Relaxed surfaces of Mn3SnBi (R-3m)

Miller indices refer to the conventional cell with roughly a = 5.7 Å, c = 21.4 Å. A slab's termination, or an adsorbate's site, needn't be the most stable one. Unless it was free, the lattice is the bulk crystal's, which may come from another functional.

A (0001) slab (8 Bi, 24 Mn and 8 Sn atoms), relaxed in RPBE with the first 20 atoms held:
40
Lattice="5.588 0 0 0 9.6196 0 0 0 26.5853" pbc="T T F"
Sn 2.794 4.718 5.7
Sn 0 9.528 5.7
Mn 0 4.687 6.227
Mn 2.794 9.496 6.227
Mn 1.447 2.299 6.25
Mn 4.141 2.299 6.25
Mn 1.347 7.109 6.25
Mn 4.24 7.109 6.25
Mn 1.423 0.75 8.326
Mn 4.165 0.75 8.326
Mn 2.794 3.173 8.327
Mn 1.371 5.56 8.326
Mn 4.217 5.56 8.326
Mn 0 7.983 8.327
Sn 0 3.124 8.682
Sn 2.794 7.934 8.682
Bi 2.794 1.578 10.885
Bi 2.794 4.771 10.86
Bi 0 6.387 10.885
Bi 0 9.58 10.86
Sn 0 3.235 13.173
Sn 2.794 8.044 13.173
Mn 1.349 0.79 13.388
Mn 4.239 0.79 13.388
Mn 2.794 3.239 13.428
Mn 1.445 5.6 13.388
Mn 4.143 5.6 13.388
Mn 0 8.048 13.428
Mn 0 1.612 15.577
Mn 1.416 4.007 15.582
Mn 4.172 4.007 15.582
Mn 2.794 6.422 15.577
Mn 1.378 8.817 15.582
Mn 4.21 8.817 15.582
Sn 2.794 1.571 15.775
Sn 0 6.38 15.775
Bi 0 0.013 17.983
Bi 0 3.224 18.016
Bi 2.794 4.823 17.983
Bi 2.794 8.034 18.016

A (0001) slab (8 Bi, 24 Mn and 8 Sn atoms), relaxed in RPBE with the first 20 atoms held:
40
Lattice="5.588 0 0 0 9.6196 0 0 0 26.5853" pbc="T T F"
Bi 0 3.187 6.077
Bi 2.794 4.787 6.108
Bi 2.794 7.997 6.077
Bi 0 9.597 6.108
Sn 2.794 1.533 8.331
Sn 0 6.343 8.331
Mn 0 1.572 8.52
Mn 1.419 3.973 8.504
Mn 4.169 3.973 8.504
Mn 2.794 6.382 8.52
Mn 1.375 8.783 8.504
Mn 4.213 8.783 8.504
Mn 1.349 0.781 10.731
Mn 4.239 0.781 10.731
Mn 2.794 3.225 10.664
Mn 1.445 5.591 10.731
Mn 4.143 5.591 10.731
Mn 0 8.035 10.664
Sn 0 3.229 10.885
Sn 2.794 8.039 10.885
Bi 2.794 1.564 13.222
Bi 2.794 4.771 13.245
Bi 0 6.374 13.222
Bi 0 9.58 13.245
Sn 0 3.119 15.421
Sn 2.794 7.929 15.421
Mn 1.422 0.747 15.779
Mn 4.166 0.747 15.779
Mn 2.794 3.169 15.776
Mn 1.372 5.557 15.779
Mn 4.216 5.557 15.779
Mn 0 7.979 15.776
Mn 1.446 2.292 17.852
Mn 4.142 2.292 17.852
Mn 0 4.681 17.876
Mn 1.348 7.102 17.852
Mn 4.24 7.102 17.852
Mn 2.794 9.491 17.876
Sn 2.794 4.711 18.402
Sn 0 9.52 18.402

A (0001) slab with H added as an adsorbate (16 Bi, 1 H, 48 Mn and 16 Sn atoms, net moment 0.8 μB), relaxed in RPBE with the first 40 atoms held:
81
Lattice="5.588 9.6196 0 -5.588 9.6196 0 0 0 26.5853" pbc="T T F"
Bi 0 3.187 6.077
Bi -2.794 7.997 6.077
Bi 2.794 7.997 6.077
Bi 0 9.597 6.108
Bi 0 12.807 6.077
Bi -2.794 14.407 6.108
Bi 2.794 14.407 6.108
Bi 0 19.217 6.108
Sn 0 6.343 8.331
Sn -2.794 11.152 8.331
Sn 2.794 11.152 8.331
Sn 0 15.962 8.331
Mn 0 1.572 8.52
Mn -1.419 3.973 8.504
Mn 1.419 3.973 8.504
Mn -2.794 6.382 8.52
Mn 2.794 6.382 8.52
Mn -4.213 8.783 8.504
Mn -1.375 8.783 8.504
Mn 1.375 8.783 8.504
Mn 4.213 8.783 8.504
Mn 0 11.192 8.52
Mn -1.419 13.593 8.504
Mn 1.419 13.593 8.504
Mn -1.445 5.591 10.731
Mn 1.445 5.591 10.731
Mn 0 8.035 10.664
Mn -4.239 10.401 10.731
Mn -1.349 10.401 10.731
Mn 1.349 10.401 10.731
Mn 4.239 10.401 10.731
Mn -2.794 12.844 10.664
Mn 2.794 12.844 10.664
Mn -1.445 15.211 10.731
Mn 1.445 15.211 10.731
Mn 0 17.654 10.664
Sn 0 3.229 10.885
Sn -2.794 8.039 10.885
Sn 2.794 8.039 10.885
Sn 0 12.848 10.885
Bi 0 6.378 13.218
Bi 0 9.584 13.24
Bi -2.793 11.185 13.22
Bi 2.793 11.185 13.22
Bi -2.796 14.387 13.244
Bi 2.796 14.387 13.244
Bi 0 15.992 13.219
Bi 0 19.202 13.24
Sn 0 3.126 15.403
Sn -2.793 7.931 15.421
Sn 2.793 7.931 15.421
Sn 0 12.732 15.444
Mn -1.357 5.566 15.782
Mn 1.357 5.566 15.782
Mn 0 7.986 15.771
Mn -4.166 10.375 15.775
Mn -1.425 10.364 15.783
Mn 1.424 10.364 15.784
Mn 4.166 10.375 15.775
Mn -2.808 12.776 15.784
Mn 2.808 12.776 15.784
Mn -1.374 15.175 15.766
Mn 1.374 15.175 15.766
Mn 0 17.597 15.754
Mn -1.342 7.098 17.85
Mn 1.342 7.098 17.85
Mn -1.345 16.719 17.839
Mn 1.345 16.719 17.839
Mn 0 4.659 17.884
Mn -2.813 9.5 17.871
Mn 2.813 9.5 17.871
Mn -4.209 11.919 17.865
Mn -1.484 11.903 17.867
Mn 1.484 11.903 17.867
Mn 4.209 11.919 17.865
Mn 0 14.298 17.872
Sn -2.797 14.337 18.349
Sn 2.797 14.336 18.35
Sn 0 9.522 18.39
Sn 0 19.137 18.353
H 0 2.984 18.837

A (0001) slab with H added as an adsorbate (16 Bi, 1 H, 48 Mn and 16 Sn atoms, net moment 1.5 μB), relaxed in RPBE with the first 40 atoms held:
81
Lattice="5.588 9.6196 0 -5.588 9.6196 0 0 0 26.5853" pbc="T T F"
Bi 0 3.187 6.077
Bi -2.794 7.997 6.077
Bi 2.794 7.997 6.077
Bi 0 9.597 6.108
Bi 0 12.807 6.077
Bi -2.794 14.407 6.108
Bi 2.794 14.407 6.108
Bi 0 19.217 6.108
Sn 0 6.343 8.331
Sn -2.794 11.152 8.331
Sn 2.794 11.152 8.331
Sn 0 15.962 8.331
Mn 0 1.572 8.52
Mn -1.419 3.973 8.504
Mn 1.419 3.973 8.504
Mn -2.794 6.382 8.52
Mn 2.794 6.382 8.52
Mn -4.213 8.783 8.504
Mn -1.375 8.783 8.504
Mn 1.375 8.783 8.504
Mn 4.213 8.783 8.504
Mn 0 11.192 8.52
Mn -1.419 13.593 8.504
Mn 1.419 13.593 8.504
Mn -1.445 5.591 10.731
Mn 1.445 5.591 10.731
Mn 0 8.035 10.664
Mn -4.239 10.401 10.731
Mn -1.349 10.401 10.731
Mn 1.349 10.401 10.731
Mn 4.239 10.401 10.731
Mn -2.794 12.844 10.664
Mn 2.794 12.844 10.664
Mn -1.445 15.211 10.731
Mn 1.445 15.211 10.731
Mn 0 17.654 10.664
Sn 0 3.229 10.885
Sn -2.794 8.039 10.885
Sn 2.794 8.039 10.885
Sn 0 12.848 10.885
Bi 0 6.379 13.214
Bi 0 9.587 13.235
Bi -2.798 11.184 13.219
Bi 2.798 11.184 13.219
Bi -2.795 14.389 13.237
Bi 2.795 14.389 13.237
Bi 0 15.994 13.218
Bi 0 19.198 13.245
Sn 0 3.127 15.443
Sn -2.789 7.929 15.444
Sn 2.789 7.929 15.444
Sn 0 12.739 15.422
Mn -1.379 5.556 15.759
Mn 1.379 5.556 15.759
Mn 0 8 15.758
Mn -4.167 10.368 15.783
Mn -1.424 10.371 15.775
Mn 1.424 10.371 15.775
Mn 4.167 10.368 15.783
Mn -2.795 12.786 15.77
Mn 2.795 12.786 15.77
Mn -1.373 15.172 15.768
Mn 1.373 15.172 15.768
Mn 0 17.598 15.78
Mn -1.316 7.092 17.841
Mn 1.316 7.092 17.841
Mn 0 4.674 17.899
Mn -2.783 9.482 17.891
Mn 2.783 9.482 17.891
Mn -4.146 11.916 17.864
Mn -1.45 11.915 17.854
Mn 1.45 11.915 17.854
Mn 4.146 11.916 17.864
Mn 0 14.311 17.872
Mn -1.375 16.722 17.854
Mn 1.375 16.722 17.854
Sn 0 9.525 18.389
Sn -2.796 14.343 18.38
Sn 2.796 14.343 18.38
Sn 0 19.138 18.39
H -0.001 6.269 18.762

A (0001) slab with Cl added as an adsorbate (16 Bi, 1 Cl, 48 Mn and 16 Sn atoms, net moment 0.3 μB), relaxed in RPBE with the first 40 atoms held:
81
Lattice="5.588 9.6196 0 -5.588 9.6196 0 0 0 26.5853" pbc="T T F"
Bi 0 3.187 6.077
Bi -2.794 7.997 6.077
Bi 2.794 7.997 6.077
Bi 0 9.597 6.108
Bi 0 12.807 6.077
Bi -2.794 14.407 6.108
Bi 2.794 14.407 6.108
Bi 0 19.217 6.108
Sn 0 6.343 8.331
Sn -2.794 11.152 8.331
Sn 2.794 11.152 8.331
Sn 0 15.962 8.331
Mn 0 1.572 8.52
Mn -1.419 3.973 8.504
Mn 1.419 3.973 8.504
Mn -2.794 6.382 8.52
Mn 2.794 6.382 8.52
Mn -4.213 8.783 8.504
Mn -1.375 8.783 8.504
Mn 1.375 8.783 8.504
Mn 4.213 8.783 8.504
Mn 0 11.192 8.52
Mn -1.419 13.593 8.504
Mn 1.419 13.593 8.504
Mn -1.445 5.591 10.731
Mn 1.445 5.591 10.731
Mn 0 8.035 10.664
Mn -4.239 10.401 10.731
Mn -1.349 10.401 10.731
Mn 1.349 10.401 10.731
Mn 4.239 10.401 10.731
Mn -2.794 12.844 10.664
Mn 2.794 12.844 10.664
Mn -1.445 15.211 10.731
Mn 1.445 15.211 10.731
Mn 0 17.654 10.664
Sn 0 3.229 10.885
Sn -2.794 8.039 10.885
Sn 2.794 8.039 10.885
Sn 0 12.848 10.885
Bi 0.005 6.377 13.227
Bi 0.016 9.573 13.243
Bi -2.794 11.183 13.206
Bi 2.794 11.185 13.222
Bi -2.794 14.405 13.245
Bi 2.794 14.394 13.236
Bi -0.005 15.997 13.227
Bi -0.016 19.192 13.243
Sn -0.006 3.125 15.405
Sn -2.794 7.923 15.404
Sn 0.006 12.744 15.405
Sn 2.794 7.938 15.549
Mn -4.16 10.372 15.718
Mn -1.428 10.372 15.718
Mn -2.794 12.781 15.715
Mn -1.377 5.553 15.767
Mn 1.36 5.572 15.803
Mn 0.004 7.956 15.791
Mn 1.44 10.376 15.805
Mn 4.148 10.376 15.805
Mn 2.794 12.803 15.771
Mn -1.36 15.192 15.803
Mn 1.377 15.172 15.767
Mn -0.004 17.575 15.791
Mn -2.794 9.512 17.803
Mn -4.134 11.913 17.787
Mn -1.454 11.913 17.787
Mn -0.004 4.678 17.867
Mn -1.348 7.105 17.852
Mn 1.45 11.927 17.86
Mn 4.137 11.927 17.86
Mn 0.004 14.298 17.867
Mn 1.348 16.725 17.852
Mn 1.347 7.094 17.999
Mn 2.794 9.511 18.037
Mn -1.347 16.713 17.999
Sn -5.529 9.571 18.287
Sn -0.059 9.571 18.287
Sn -2.794 14.275 18.287
Sn 2.794 14.344 18.394
Cl 2.795 7.93 19.93

A (0001) slab (16 Bi, 48 Mn and 16 Sn atoms), relaxed in RPBE with the first 40 atoms held:
80
Lattice="5.588 9.6196 0 -5.588 9.6196 0 0 0 26.5853" pbc="T T F"
Bi 0 3.187 6.077
Bi -2.794 7.997 6.077
Bi 2.794 7.997 6.077
Bi 0 9.597 6.108
Bi 0 12.807 6.077
Bi -2.794 14.407 6.108
Bi 2.794 14.407 6.108
Bi 0 19.217 6.108
Sn 0 6.343 8.331
Sn -2.794 11.152 8.331
Sn 2.794 11.152 8.331
Sn 0 15.962 8.331
Mn 0 1.572 8.52
Mn -1.419 3.973 8.504
Mn 1.419 3.973 8.504
Mn -2.794 6.382 8.52
Mn 2.794 6.382 8.52
Mn -4.213 8.783 8.504
Mn -1.375 8.783 8.504
Mn 1.375 8.783 8.504
Mn 4.213 8.783 8.504
Mn 0 11.192 8.52
Mn -1.419 13.593 8.504
Mn 1.419 13.593 8.504
Mn -1.445 5.591 10.731
Mn 1.445 5.591 10.731
Mn 0 8.035 10.664
Mn -4.239 10.401 10.731
Mn -1.349 10.401 10.731
Mn 1.349 10.401 10.731
Mn 4.239 10.401 10.731
Mn -2.794 12.844 10.664
Mn 2.794 12.844 10.664
Mn -1.445 15.211 10.731
Mn 1.445 15.211 10.731
Mn 0 17.654 10.664
Sn 0 3.229 10.885
Sn -2.794 8.039 10.885
Sn 2.794 8.039 10.885
Sn 0 12.848 10.885
Bi 0.001 6.376 13.218
Bi 0.001 9.581 13.242
Bi -2.794 11.184 13.22
Bi 2.794 11.186 13.218
Bi -2.794 14.388 13.239
Bi 2.794 14.391 13.24
Bi -0.001 15.996 13.218
Bi -0.001 19.201 13.242
Sn 0.001 3.121 15.42
Sn -2.794 7.93 15.415
Sn 2.794 7.929 15.426
Sn -0.001 12.741 15.42
Mn -1.371 5.559 15.769
Mn 1.369 5.555 15.763
Mn -0.003 7.979 15.768
Mn -4.161 10.369 15.77
Mn -1.427 10.369 15.77
Mn 1.42 10.367 15.769
Mn 4.168 10.367 15.769
Mn -2.794 12.79 15.768
Mn 2.794 12.793 15.765
Mn -1.369 15.175 15.763
Mn 1.371 15.179 15.769
Mn 0.003 17.599 15.768
Mn -1.353 7.112 17.847
Mn -4.138 11.918 17.842
Mn -1.45 11.918 17.842
Mn 1.451 11.92 17.845
Mn 4.137 11.92 17.845
Mn 1.353 16.732 17.847
Mn 0 4.694 17.865
Mn 1.346 7.111 17.85
Mn -2.794 9.501 17.862
Mn 2.794 9.502 17.875
Mn 0 14.313 17.865
Mn -1.346 16.731 17.85
Sn -0.002 9.53 18.394
Sn -2.794 14.34 18.391
Sn 2.794 14.34 18.393
Sn 0.002 19.149 18.394
